Relaxed structures from a DFT study of neopentane adsorbed on hydroxylated α-Al2O3(0001), with 15.3 bridging OH per nm²

They can include metastable forms and reference structures, such as a clean host or a free molecule. Learned potentials proposed many of the starting structures, and made any amorphous part.

The free adsorbate (C5H12), relaxed in r2SCAN+rVV10:
17
C5H12
C 1.234 0.885 -0.186
C 0 0 0
C -0.368 -0.649 -1.335
C -1.171 0.853 0.491
C 0.305 -1.089 1.03
H 1.043 1.673 -0.918
H 2.086 0.299 -0.537
H 1.518 1.362 0.756
H -1.248 -1.288 -1.23
H 0.453 -1.266 -1.709
H -0.59 0.109 -2.091
H -0.934 1.33 1.446
H -2.067 0.244 0.632
H -1.409 1.641 -0.228
H 1.139 -1.714 0.703
H 0.57 -0.651 1.995
H -0.562 -1.737 1.182

A slab (Al49C5H33O84), relaxed in r2SCAN+rVV10 with the first 35 atoms held:
171
Lattice="12.5758 0 0 -6.2879 10.891 0 0 0 28" pbc="T T F"
Al 0.001 0 5
Al 8.085 1.556 5
Al 3.594 3.112 5
Al -0.897 4.668 5
Al 7.187 6.224 5
Al 2.696 7.78 5
Al -1.796 9.335 5
O 11.002 0.59 5.137
O 1.299 1.069 5.137
O 3.871 1.453 5.137
O 6.511 2.146 5.137
O 9.383 2.625 5.137
O -0.621 3.009 5.137
O 2.019 3.702 5.137
O 4.892 4.181 5.137
O 7.464 4.565 5.137
O -2.472 5.258 5.137
O 0.401 5.737 5.137
O 2.972 6.121 5.137
O 5.612 6.814 5.137
O -4.091 7.293 5.137
O -1.519 7.677 5.137
O 1.121 8.369 5.137
O 3.994 8.848 5.137
O 6.565 9.233 5.137
O -3.37 9.925 5.137
O -0.498 10.404 5.137
O 2.074 10.789 5.137
Al 5.391 1.038 6.002
Al 0.899 2.594 6.002
Al 8.984 4.149 6.002
Al 4.492 5.705 6.002
Al 0.001 7.261 6.002
Al -4.49 8.817 6.002
Al 3.594 10.373 6.002
Al 2.696 0.519 6.281
Al 10.78 2.075 6.28
Al 6.289 3.631 6.28
Al 1.797 5.187 6.281
Al -2.694 6.743 6.28
Al 5.39 8.299 6.281
Al 0.899 9.854 6.28
O 4.275 0.066 7.281
O 6.788 0.559 7.278
O 9.598 0.933 7.279
O -0.216 1.621 7.281
O 2.297 2.115 7.279
O 5.106 2.489 7.279
O 7.868 3.177 7.28
O 10.382 3.67 7.278
O 0.615 4.045 7.279
O 3.377 4.733 7.281
O 5.89 5.227 7.278
O 8.7 5.6 7.279
O -1.114 6.289 7.28
O 1.399 6.783 7.278
O 4.208 7.156 7.279
O 6.97 7.845 7.281
O -3.092 8.338 7.278
O -0.283 8.712 7.279
O 2.478 9.401 7.28
O 4.992 9.894 7.278
O -4.775 10.268 7.279
Al 0.001 -0.001 8.151
Al 8.086 1.555 8.151
Al 3.595 3.111 8.152
Al -0.897 4.666 8.151
Al 7.187 6.222 8.15
Al 2.696 7.778 8.15
Al -1.795 9.334 8.151
Al 5.387 1.038 8.612
Al 0.896 2.594 8.612
Al 8.981 4.15 8.611
Al 4.489 5.706 8.612
Al -0.002 7.261 8.611
Al -4.494 8.818 8.612
Al 3.591 10.374 8.611
O 8.36 0.121 9.464
O 11.186 0.48 9.466
O 1.112 0.965 9.467
O 3.869 1.677 9.464
O 6.694 2.034 9.468
O 9.196 2.521 9.466
O -0.622 3.232 9.464
O 2.203 3.59 9.469
O 4.705 4.077 9.467
O 7.46 4.788 9.46
O -2.286 5.145 9.466
O 0.215 5.632 9.466
O 2.97 6.344 9.465
O 5.795 6.701 9.47
O 8.3 7.186 9.465
O -1.521 7.9 9.463
O 1.304 8.257 9.468
O 3.806 8.743 9.465
O 6.562 9.457 9.465
O -3.188 9.813 9.47
O -0.685 10.3 9.467
Al 2.696 0.518 10.388
Al 10.78 2.074 10.386
Al 6.289 3.63 10.386
Al 1.798 5.185 10.387
Al -2.691 6.741 10.386
Al 5.389 8.297 10.388
Al 0.899 9.853 10.387
Al 12.553 0.021 10.722
Al 8.061 1.576 10.722
Al 3.571 3.133 10.723
Al -0.919 4.687 10.722
Al 7.168 6.242 10.719
Al 2.671 7.799 10.721
Al -1.819 9.355 10.723
O 6.937 0.444 11.61
O 9.602 1.101 11.569
O -0.424 1.541 11.63
O 2.447 1.999 11.611
O 5.113 2.658 11.569
O 7.662 3.098 11.627
O -2.044 3.555 11.611
H 8.415 3.713 11.642
O 0.621 4.21 11.568
O 3.17 4.654 11.63
O 6.044 5.114 11.612
O 8.711 5.761 11.558
O -1.32 6.208 11.628
O 1.547 6.667 11.611
O 4.211 7.327 11.575
O 6.77 7.769 11.618
O -2.942 8.221 11.609
H 7.52 8.388 11.631
O -0.277 8.879 11.568
O 2.272 9.322 11.627
O 5.13 9.783 11.6
H 3.026 9.936 11.643
O -4.771 10.436 11.572
O -2.219 10.877 11.629
H 4.822 0.6 11.65
H 0.329 2.156 11.651
H 3.921 5.27 11.657
H -0.567 6.822 11.652
H 7.336 0.156 12.435
H 2.844 1.715 12.438
H -1.644 3.268 12.435
H 6.438 4.822 12.437
H 1.945 6.382 12.437
H -2.549 7.933 12.437
H 9.768 1.365 12.473
H 5.279 2.919 12.475
H 0.789 4.469 12.474
H 8.901 5.959 12.474
H 4.348 7.605 12.481
H -0.11 9.136 12.474
H 5.482 9.525 12.455
H -4.607 10.702 12.476
H 5.935 6.855 13.731
H -4.208 7.381 13.862
H 6.834 9.239 13.932
C 5.869 6.819 14.821
C 8.32 7.252 14.946
C 6.727 9.157 15.017
H 5.989 5.778 15.136
H 4.87 7.143 15.128
H 8.502 6.2 15.188
H 5.731 9.512 15.3
C 6.948 7.706 15.449
H -3.454 7.844 15.395
H -5.112 9.821 15.477
C 6.887 7.601 16.972
H 7.05 6.571 17.299
H 5.911 7.92 17.347
H 7.649 8.228 17.44

A slab (Al49C5H33O84), relaxed in r2SCAN+rVV10 with the first 35 atoms held:
171
Lattice="12.5758 0 0 -6.2879 10.891 0 0 0 28" pbc="T T F"
Al 0.001 0 5
Al 8.085 1.556 5
Al 3.594 3.112 5
Al -0.897 4.668 5
Al 7.187 6.224 5
Al 2.696 7.78 5
Al -1.796 9.335 5
O 11.002 0.59 5.137
O 1.299 1.069 5.137
O 3.871 1.453 5.137
O 6.511 2.146 5.137
O 9.383 2.625 5.137
O -0.621 3.009 5.137
O 2.019 3.702 5.137
O 4.892 4.181 5.137
O 7.464 4.565 5.137
O -2.472 5.258 5.137
O 0.401 5.737 5.137
O 2.972 6.121 5.137
O 5.612 6.814 5.137
O -4.091 7.293 5.137
O -1.519 7.677 5.137
O 1.121 8.369 5.137
O 3.994 8.848 5.137
O 6.565 9.233 5.137
O -3.37 9.925 5.137
O -0.498 10.404 5.137
O 2.074 10.789 5.137
Al 5.391 1.038 6.002
Al 0.899 2.594 6.002
Al 8.984 4.149 6.002
Al 4.492 5.705 6.002
Al 0.001 7.261 6.002
Al -4.49 8.817 6.002
Al 3.594 10.373 6.002
Al 2.696 0.519 6.281
Al 10.78 2.075 6.281
Al 6.289 3.631 6.281
Al 1.797 5.187 6.281
Al -2.694 6.742 6.281
Al 5.39 8.299 6.281
Al 0.899 9.854 6.281
O 4.275 0.066 7.281
O 6.788 0.559 7.278
O 9.598 0.933 7.279
O -0.216 1.622 7.28
O 2.297 2.115 7.278
O 5.106 2.489 7.279
O 7.868 3.177 7.281
O 10.382 3.671 7.278
O 0.614 4.045 7.279
O 3.377 4.733 7.28
O 5.891 5.227 7.279
O 8.699 5.601 7.279
O -1.115 6.289 7.28
O 1.399 6.782 7.278
O 4.208 7.156 7.279
O 6.97 7.845 7.281
O -3.093 8.338 7.278
O -0.283 8.712 7.279
O 2.479 9.401 7.28
O 4.992 9.894 7.278
O -4.775 10.268 7.279
Al 0.002 -0.001 8.15
Al 8.086 1.554 8.152
Al 3.594 3.111 8.151
Al -0.897 4.667 8.151
Al 7.188 6.222 8.152
Al 2.696 7.778 8.151
Al -1.796 9.333 8.15
Al 5.386 1.038 8.612
Al 0.896 2.595 8.611
Al 8.98 4.15 8.612
Al 4.489 5.706 8.612
Al -0.002 7.262 8.611
Al -4.494 8.818 8.612
Al 3.591 10.373 8.611
O 8.36 0.121 9.463
O 11.185 0.478 9.468
O 1.111 0.964 9.464
O 3.868 1.677 9.464
O 6.693 2.033 9.469
O 9.196 2.52 9.467
O -0.623 3.233 9.464
O 2.203 3.592 9.466
O 4.705 4.077 9.467
O 7.462 4.788 9.464
O -2.289 5.146 9.468
O 0.213 5.633 9.466
O 2.971 6.344 9.464
O 5.796 6.701 9.469
O 8.298 7.188 9.467
O -1.523 7.9 9.461
O 1.307 8.257 9.466
O 3.808 8.744 9.466
O 6.563 9.456 9.464
O -3.188 9.813 9.47
O -0.683 10.298 9.465
Al 2.694 0.518 10.389
Al 10.78 2.074 10.387
Al 6.289 3.629 10.388
Al 1.797 5.185 10.386
Al -2.694 6.742 10.386
Al 5.391 8.297 10.388
Al 0.901 9.852 10.386
Al 12.552 0.02 10.72
Al 8.062 1.576 10.724
Al 3.57 3.132 10.722
Al -0.922 4.688 10.722
Al 7.164 6.244 10.723
Al 2.674 7.799 10.722
Al -1.815 9.354 10.72
O 6.937 0.442 11.609
H 4.826 0.608 11.631
O 9.603 1.099 11.568
O -0.423 1.542 11.628
O 2.434 2.004 11.597
H 0.331 2.157 11.643
O 5.11 2.656 11.571
O 7.661 3.097 11.629
O -2.046 3.555 11.61
O 0.619 4.213 11.569
O 3.169 4.652 11.63
O 6.039 5.111 11.611
O 8.705 5.769 11.569
O -1.322 6.21 11.628
O 1.549 6.667 11.612
H -0.568 6.824 11.643
O 4.214 7.322 11.568
O 6.763 7.765 11.63
O -2.939 8.225 11.613
O -0.272 8.872 11.557
O 2.272 9.32 11.629
O 5.141 9.778 11.611
O -4.772 10.439 11.574
O -2.213 10.881 11.618
H 8.414 3.711 11.651
H 3.923 5.267 11.651
H 7.516 8.38 11.656
H 3.024 9.935 11.653
H 7.326 0.155 12.439
H -1.649 3.269 12.436
H 6.436 4.825 12.438
H 1.951 6.379 12.435
H -2.544 7.934 12.438
H 5.54 9.493 12.436
H 9.77 1.356 12.474
H 2.777 1.751 12.457
H 5.273 2.924 12.475
H 0.784 4.478 12.473
H 8.871 6.031 12.474
H 4.382 7.582 12.474
H -0.077 9.069 12.472
H -4.632 10.715 12.48
H -3.083 9.938 13.715
H 4.134 1.421 13.875
H -0.653 10.433 13.923
C -3.189 9.934 14.803
C 3.974 1.377 14.956
C -0.741 10.345 15.01
H -4.196 10.276 15.063
H 2.97 1.747 15.181
H -3.093 8.902 15.153
H -0.577 9.302 15.295
H 4.694 2.051 15.428
C -2.126 10.83 15.443
H 6.338 0.058 15.464
C -2.249 10.777 16.965
H 3.054 0.231 17.289
H -2.113 9.757 17.333
H 4.792 0.519 17.442

A slab (Al49C5H33O84), relaxed in r2SCAN+rVV10 with the first 35 atoms held:
171
Lattice="12.5758 0 0 -6.2879 10.891 0 0 0 28" pbc="T T F"
Al 0.001 0 5
Al 8.085 1.556 5
Al 3.594 3.112 5
Al -0.897 4.668 5
Al 7.187 6.224 5
Al 2.696 7.78 5
Al -1.796 9.335 5
O 11.002 0.59 5.137
O 1.299 1.069 5.137
O 3.871 1.453 5.137
O 6.511 2.146 5.137
O 9.383 2.625 5.137
O -0.621 3.009 5.137
O 2.019 3.702 5.137
O 4.892 4.181 5.137
O 7.464 4.565 5.137
O -2.472 5.258 5.137
O 0.401 5.737 5.137
O 2.972 6.121 5.137
O 5.612 6.814 5.137
O -4.091 7.293 5.137
O -1.519 7.677 5.137
O 1.121 8.369 5.137
O 3.994 8.848 5.137
O 6.565 9.233 5.137
O -3.37 9.925 5.137
O -0.498 10.404 5.137
O 2.074 10.789 5.137
Al 5.391 1.038 6.002
Al 0.899 2.594 6.002
Al 8.984 4.149 6.002
Al 4.492 5.705 6.002
Al 0.001 7.261 6.002
Al -4.49 8.817 6.002
Al 3.594 10.373 6.002
Al 2.696 0.519 6.281
Al 10.78 2.075 6.281
Al 6.289 3.631 6.281
Al 1.797 5.187 6.281
Al -2.694 6.742 6.281
Al 5.39 8.298 6.281
Al 0.899 9.854 6.281
O 4.275 0.065 7.282
O 6.788 0.559 7.278
O 9.597 0.933 7.279
O -0.216 1.621 7.28
O 2.297 2.115 7.278
O 5.106 2.489 7.279
O 7.868 3.177 7.281
O 10.382 3.67 7.278
O 0.615 4.045 7.279
O 3.377 4.733 7.281
O 5.89 5.227 7.278
O 8.699 5.6 7.279
O -1.114 6.289 7.28
O 1.399 6.783 7.279
O 4.208 7.156 7.279
O 6.97 7.845 7.281
O -3.092 8.339 7.278
O -0.283 8.712 7.279
O 2.478 9.401 7.28
O 4.992 9.894 7.278
O -4.775 10.268 7.279
Al 0.001 -0.001 8.15
Al 8.085 1.555 8.151
Al 3.595 3.11 8.152
Al -0.897 4.666 8.151
Al 7.187 6.222 8.151
Al 2.696 7.778 8.152
Al -1.795 9.333 8.151
Al 5.387 1.038 8.612
Al 0.896 2.595 8.612
Al 8.98 4.15 8.611
Al 4.489 5.706 8.612
Al -0.002 7.261 8.611
Al -4.494 8.817 8.611
Al 3.59 10.374 8.611
O 8.359 0.121 9.464
O 11.185 0.479 9.466
O 1.112 0.965 9.466
O 3.868 1.677 9.464
O 6.694 2.034 9.468
O 9.196 2.521 9.466
O -0.623 3.232 9.464
O 2.203 3.589 9.469
O 4.705 4.077 9.467
O 7.46 4.788 9.462
O -2.287 5.145 9.466
O 0.214 5.632 9.467
O 2.97 6.344 9.464
O 5.796 6.701 9.468
O 8.298 7.187 9.465
O -1.521 7.9 9.462
O 1.304 8.257 9.469
O 3.806 8.743 9.465
O 6.564 9.457 9.465
O -3.19 9.812 9.471
O -0.685 10.299 9.466
Al 2.696 0.518 10.387
Al 10.779 2.074 10.387
Al 6.289 3.631 10.388
Al 1.798 5.185 10.388
Al -2.693 6.739 10.384
Al 5.389 8.297 10.385
Al 0.899 9.852 10.389
Al 12.552 0.021 10.719
Al 8.061 1.576 10.723
Al 3.571 3.132 10.723
Al -0.919 4.687 10.722
Al 7.167 6.245 10.722
Al 2.672 7.8 10.723
Al -1.819 9.353 10.722
O 6.936 0.444 11.61
H 4.824 0.597 11.648
O 9.603 1.1 11.568
O -0.424 1.541 11.629
O 2.45 1.998 11.615
O 5.113 2.657 11.569
O 7.661 3.098 11.628
O -2.045 3.555 11.61
H 8.414 3.713 11.646
O 0.622 4.209 11.568
O 3.17 4.654 11.629
O 6.042 5.115 11.613
O 8.709 5.762 11.56
O -1.321 6.208 11.629
O 1.548 6.666 11.611
O 4.214 7.323 11.569
O 6.765 7.771 11.622
O -2.943 8.218 11.604
H 7.513 8.392 11.638
O -0.279 8.878 11.569
O 2.272 9.321 11.629
O 5.132 9.781 11.601
H 3.025 9.935 11.648
O -4.774 10.441 11.581
O -2.219 10.876 11.625
H 0.327 2.159 11.65
H 3.923 5.269 11.651
H -0.569 6.823 11.653
H 7.33 0.159 12.438
H 2.857 1.71 12.436
H -1.65 3.269 12.437
H 6.44 4.831 12.44
H 1.943 6.381 12.438
H -2.559 7.923 12.434
H 5.503 9.508 12.443
H 9.772 1.356 12.474
H 5.282 2.915 12.474
H 0.79 4.466 12.474
H 8.898 5.979 12.472
H 4.385 7.579 12.475
H -0.12 9.138 12.477
H -4.645 10.765 12.472
H 8.001 7.363 13.759
H -3.223 9.585 13.764
H 6.844 9.483 14.078
C 8.255 7.282 14.818
C -3.113 9.474 14.845
H -3.36 6.767 14.925
H -2.156 8.976 15.034
C 6.989 9.398 15.158
H 7.489 6.664 15.295
H -3.057 10.475 15.283
C -4.27 8.676 15.451
H 6.138 8.85 15.57
H -5.593 10.405 15.585
C -4.072 8.553 16.962
H -3.142 8.027 17.192
H 7.682 7.997 17.421
H -4.026 9.538 17.433

A slab (Al49C5H33O84), relaxed in r2SCAN+rVV10 with the first 35 atoms held:
171
Lattice="12.5758 0 0 -6.2879 10.891 0 0 0 28" pbc="T T F"
Al 0.001 0 5
Al 8.085 1.556 5
Al 3.594 3.112 5
Al -0.897 4.668 5
Al 7.187 6.224 5
Al 2.696 7.78 5
Al -1.796 9.335 5
O 11.002 0.59 5.137
O 1.299 1.069 5.137
O 3.871 1.453 5.137
O 6.511 2.146 5.137
O 9.383 2.625 5.137
O -0.621 3.009 5.137
O 2.019 3.702 5.137
O 4.892 4.181 5.137
O 7.464 4.565 5.137
O -2.472 5.258 5.137
O 0.401 5.737 5.137
O 2.972 6.121 5.137
O 5.612 6.814 5.137
O -4.091 7.293 5.137
O -1.519 7.677 5.137
O 1.121 8.369 5.137
O 3.994 8.848 5.137
O 6.565 9.233 5.137
O -3.37 9.925 5.137
O -0.498 10.404 5.137
O 2.074 10.789 5.137
Al 5.391 1.038 6.002
Al 0.899 2.594 6.002
Al 8.984 4.149 6.002
Al 4.492 5.705 6.002
Al 0.001 7.261 6.002
Al -4.49 8.817 6.002
Al 3.594 10.373 6.002
Al 2.696 0.519 6.281
Al 10.78 2.075 6.281
Al 6.289 3.631 6.281
Al 1.797 5.187 6.281
Al -2.694 6.743 6.281
Al 5.391 8.298 6.281
Al 0.899 9.854 6.281
O 4.276 0.066 7.281
O 6.789 0.559 7.279
O 9.598 0.933 7.279
O -0.216 1.621 7.281
O 2.297 2.115 7.278
O 5.106 2.489 7.279
O 7.869 3.177 7.281
O 10.382 3.671 7.278
O 0.615 4.045 7.279
O 3.377 4.733 7.28
O 5.891 5.226 7.278
O 8.7 5.601 7.279
O -1.114 6.289 7.281
O 1.399 6.783 7.278
O 4.208 7.156 7.279
O 6.971 7.845 7.28
O -3.092 8.338 7.279
O -0.283 8.712 7.279
O 2.479 9.401 7.28
O 4.992 9.895 7.278
O -4.774 10.268 7.278
Al 8.086 1.555 8.151
Al 3.594 3.111 8.152
Al -0.897 4.666 8.152
Al 7.188 6.222 8.151
Al 2.696 7.778 8.151
Al -1.795 9.334 8.152
Al -6.286 10.889 8.15
Al 5.387 1.039 8.612
Al 0.896 2.594 8.612
Al 8.981 4.151 8.612
Al 4.489 5.706 8.611
Al -0.002 7.262 8.612
Al -4.493 8.817 8.611
Al 3.591 10.373 8.611
O 8.361 0.122 9.466
O 11.184 0.478 9.469
O 1.113 0.963 9.465
O 3.868 1.677 9.464
O 6.695 2.034 9.467
O 9.197 2.521 9.467
O -0.622 3.233 9.464
O 2.203 3.59 9.468
O 4.705 4.076 9.466
O 7.462 4.788 9.464
O -2.288 5.145 9.469
O 0.214 5.633 9.467
O 2.969 6.344 9.462
O 5.798 6.701 9.466
O 8.299 7.188 9.466
O -1.521 7.9 9.464
O 1.305 8.258 9.469
O 3.807 8.742 9.464
O 6.564 9.456 9.461
O -3.187 9.813 9.469
O -0.684 10.3 9.466
Al 2.696 0.517 10.389
Al 10.781 2.074 10.386
Al 6.289 3.63 10.387
Al 1.798 5.186 10.388
Al -2.693 6.741 10.388
Al 5.392 8.295 10.384
Al 0.898 9.853 10.386
Al 12.555 0.018 10.719
Al 8.062 1.577 10.721
Al 3.571 3.132 10.723
Al -0.919 4.689 10.723
Al 7.166 6.244 10.723
Al 2.675 7.8 10.722
Al -1.819 9.356 10.724
O 6.936 0.444 11.609
H 4.822 0.601 11.649
O 9.601 1.106 11.58
O -0.42 1.542 11.622
O 2.446 2 11.61
H 0.335 2.155 11.645
O 5.113 2.656 11.567
O 7.662 3.098 11.629
O -2.041 3.554 11.615
H 8.413 3.715 11.649
O 0.622 4.213 11.568
O 3.171 4.654 11.628
O 6.041 5.111 11.61
H 3.923 5.27 11.647
O 8.707 5.765 11.568
O -1.32 6.21 11.629
O 1.551 6.67 11.613
O 4.218 7.319 11.561
O 6.763 7.764 11.629
O -2.943 8.222 11.611
O -0.276 8.879 11.569
O 2.275 9.326 11.623
O 5.142 9.775 11.6
H 3.024 9.947 11.634
O -4.769 10.435 11.569
O -2.219 10.877 11.629
H -0.567 6.825 11.65
H 7.515 8.38 11.653
H 7.326 0.163 12.44
H 2.838 1.715 12.439
H -1.632 3.268 12.436
H 6.436 4.825 12.437
H 1.949 6.385 12.439
H -2.546 7.937 12.437
H 5.524 9.483 12.432
H 9.734 1.431 12.472
H 5.281 2.911 12.474
H 0.79 4.472 12.474
H 8.875 6.022 12.473
H 4.402 7.546 12.472
H -0.11 9.139 12.474
H -4.613 10.697 12.476
H 3.622 9.049 13.728
H 11.382 0.338 13.765
H 8.896 0.31 14.291
H 4.9 8.318 14.74
C 11.586 0.117 14.815
C 3.965 8.888 14.753
H 6.232 10.438 14.866
C 9.147 0.148 15.344
H 11.753 1.067 15.33
H 3.211 8.279 15.26
C 4.152 10.23 15.467
H 9.243 1.124 15.827
H 2.021 10.514 15.809
C 4.469 9.989 16.942
H 5.39 9.411 17.054
H 3.664 9.435 17.431
H 10.886 0.044 17.474
